Relaxed crystal structures

SrVO3F (P4/nmm), relaxed in r2SCAN:
{"group": "P4/nmm", "origin": 2, "cell": {"a": 3.655, "c": 11.633}, "sites": [["Sr", "2c", 0.25, 0.25, 0.135], ["V", "2c", 0.25, 0.25, 0.6576], ["O", "2c", 0.25, 0.25, 0.8024], ["O", "4f", 0.75, 0.25, 0.3657], ["F", "2a", 0.75, 0.25, 0]]}

SrVO3F (P21/c), relaxed in r2SCAN:
{"group": "P2_1/n", "cell": {"a": 6.99, "b": 7.528, "c": 7, "beta": 103.68}, "sites": [["Sr", "4e", 0.2713, 0.1424, 0.0878], ["V", "4e", 0.3033, 0.1708, 0.6245], ["F", "4e", 0.2451, -0.0033, 0.4339], ["O", "4e", 0.3882, 0.3416, 0.5158], ["O", "4e", 0.4806, 0.1078, 0.815], ["O", "4e", 0.1157, 0.2249, 0.7212]]}

SrVO3F (P-62c), relaxed in r2SCAN:
{"group": "P-62c", "cell": {"a": 7.218, "c": 11.445}, "sites": [["Sr", "6g", 0.3349, 0, 0], ["F", "2a", 0, 0, 0], ["F", "4f", "1/3", "2/3", 0.0631], ["V", "6h", 0.5688, 0.9382, 0.25], ["O", "6h", 0.5924, 0.7004, 0.25], ["O", "12i", 0.6856, 0.076, 0.1316]]}

SrVO3F (Pnma), relaxed in r2SCAN:
{"group": "Pnma", "cell": {"a": 9.01, "b": 5.366, "c": 6.938}, "sites": [["Sr", "4c", 0.1676, 0.25, 0.6317], ["V", "4c", 0.0004, 0.25, 0.0715], ["O", "4c", 0.0429, 0.25, 0.2968], ["O", "8d", 0.1299, 0.0056, 0.9487], ["F", "4c", 0.9112, 0.25, 0.7146]]}

SrVO3F (P21/m), relaxed in r2SCAN:
{"group": "P2_1/m", "cell": {"a": 5.34, "b": 3.691, "c": 9.796, "beta": 110.25}, "sites": [["Sr", "2e", 0.6875, 0.75, 0.3635], ["V", "2e", 0.044, 0.25, 0.134], ["O", "2e", 0.9647, 0.25, 0.9213], ["O", "2e", 0.3376, 0.25, 0.264], ["O", "2e", 0.8115, 0.25, 0.2084], ["F", "2e", 0.8098, 0.25, 0.5314]]}

SrVO3F (P21/m), relaxed in r2SCAN:
{"group": "P2_1/m", "cell": {"a": 5.341, "b": 3.69, "c": 9.404, "beta": 102.03}, "sites": [["Sr", "2e", 0.6758, 0.75, 0.3635], ["V", "2e", 0.0896, 0.25, 0.134], ["O", "2e", 0.9564, 0.25, 0.9213], ["O", "2e", -0.0747, 0.25, 0.2635], ["O", "2e", 0.3963, 0.25, 0.209], ["F", "2e", 0.722, 0.25, 0.5314]]}

SrVO3F (P21/c), relaxed in r2SCAN:
{"group": "P2_1/a", "cell": {"a": 8.749, "b": 3.813, "c": 10.003, "beta": 105.2}, "sites": [["Sr", "4e", 0.0808, 0.2931, 0.3514], ["V", "4e", 0.1782, -0.0553, 0.086], ["O", "4e", 0.313, -0.0169, 0.9533], ["O", "4e", 0.3005, -0.0233, 0.2436], ["O", "4e", 1.0044, -0.0135, 0.1271], ["F", "4e", 0.1257, 0.7932, 0.4998]]}

SrVO3F (R3), relaxed in r2SCAN:
{"group": "R3", "cell": {"a": 7.241, "c": 17.192}, "sites": [["Sr", "9b", 0.3279, -0.0128, 0.1667], ["F", "3a", 0, 0, 0.1173], ["F", "3a", 0, 0, 0.8463], ["F", "3a", 0, 0, 0.5339], ["V", "9b", 0.2337, 0.2736, -0.0028], ["O", "9b", 0.2566, 0.0371, -0.0077], ["O", "9b", 0.3534, 0.4104, 0.0758], ["O", "9b", 0.341, 0.4121, 0.918]]}

SrVO3F (P21/c), relaxed in r2SCAN:
{"group": "P2_1/c", "cell": {"a": 5.224, "b": 12.062, "c": 5.387, "beta": 88.14}, "sites": [["Sr", "4e", 0.2505, 0.6295, -0.0047], ["V", "4e", 0.2615, 0.1247, 0.0234], ["O", "4e", 0.0201, 0.2024, 0.1351], ["O", "4e", 0.4975, 0.1994, 0.8909], ["O", "4e", 0.3765, 0.0484, 0.2552], ["F", "4e", 0.1189, 0.0432, 0.7708]]}

SrVO3F (P-62m), relaxed in r2SCAN:
{"group": "P-62m", "cell": {"a": 7.358, "c": 5.859}, "sites": [["Sr", "3f", 0.3462, 0, 0], ["V", "3g", 0.7447, 0, 0.5], ["O", "3g", 0.2312, 0, 0.5], ["O", "6i", 0.6231, 0, 0.2667], ["F", "1a", 0, 0, 0], ["F", "2c", "1/3", "2/3", 0]]}

SrVO3F (P-62c), relaxed in r2SCAN+rVV10:
{"group": "P-62c", "cell": {"a": 7.183, "c": 11.324}, "sites": [["Sr", "6g", 0.3346, 0, 0], ["F", "2a", 0, 0, 0], ["F", "4f", "1/3", "2/3", 0.0666], ["V", "6h", 0.5681, 0.9384, 0.25], ["O", "6h", 0.596, 0.7018, 0.25], ["O", "12i", 0.6851, 0.0776, 0.1305]]}

SrVO3F (Pm), relaxed in r2SCAN:
{"group": "Pm", "cell": {"a": 6.192, "b": 3.698, "c": 7.895, "beta": 91.34}, "sites": [["Sr", "1a", 0, 0, 0], ["Sr", "1b", 0.0448, 0.5, 0.5194], ["V", "1a", 0.5212, 0, 0.3258], ["V", "1b", 0.4752, 0.5, 0.0151], ["O", "1a", 0.3387, 0, 0.4741], ["O", "1a", 0.4475, 0, 0.0813], ["O", "1a", 0.7704, 0, 0.4015], ["O", "1b", 0.2679, 0.5, 0.8794], ["O", "1b", 0.5085, 0.5, 0.2614], ["O", "1b", 0.709, 0.5, 0.9217], ["F", "1a", 0.983, 0, 0.7035], ["F", "1b", 0.0511, 0.5, 0.1995]]}

SrVO3F (Pnma), relaxed in r2SCAN+rVV10:
{"group": "Pnma", "cell": {"a": 11.865, "b": 3.671, "c": 7.286}, "sites": [["Sr", "4c", 0.2728, 0.75, 0.1277], ["V", "4c", 0.0281, 0.25, 0.1682], ["O", "4c", 0.9624, 0.25, 0.9086], ["O", "4c", 0.1428, 0.25, 0.3003], ["O", "4c", 0.9203, 0.25, 0.3083], ["F", "4c", 0.1961, 0.25, 0.9536]]}
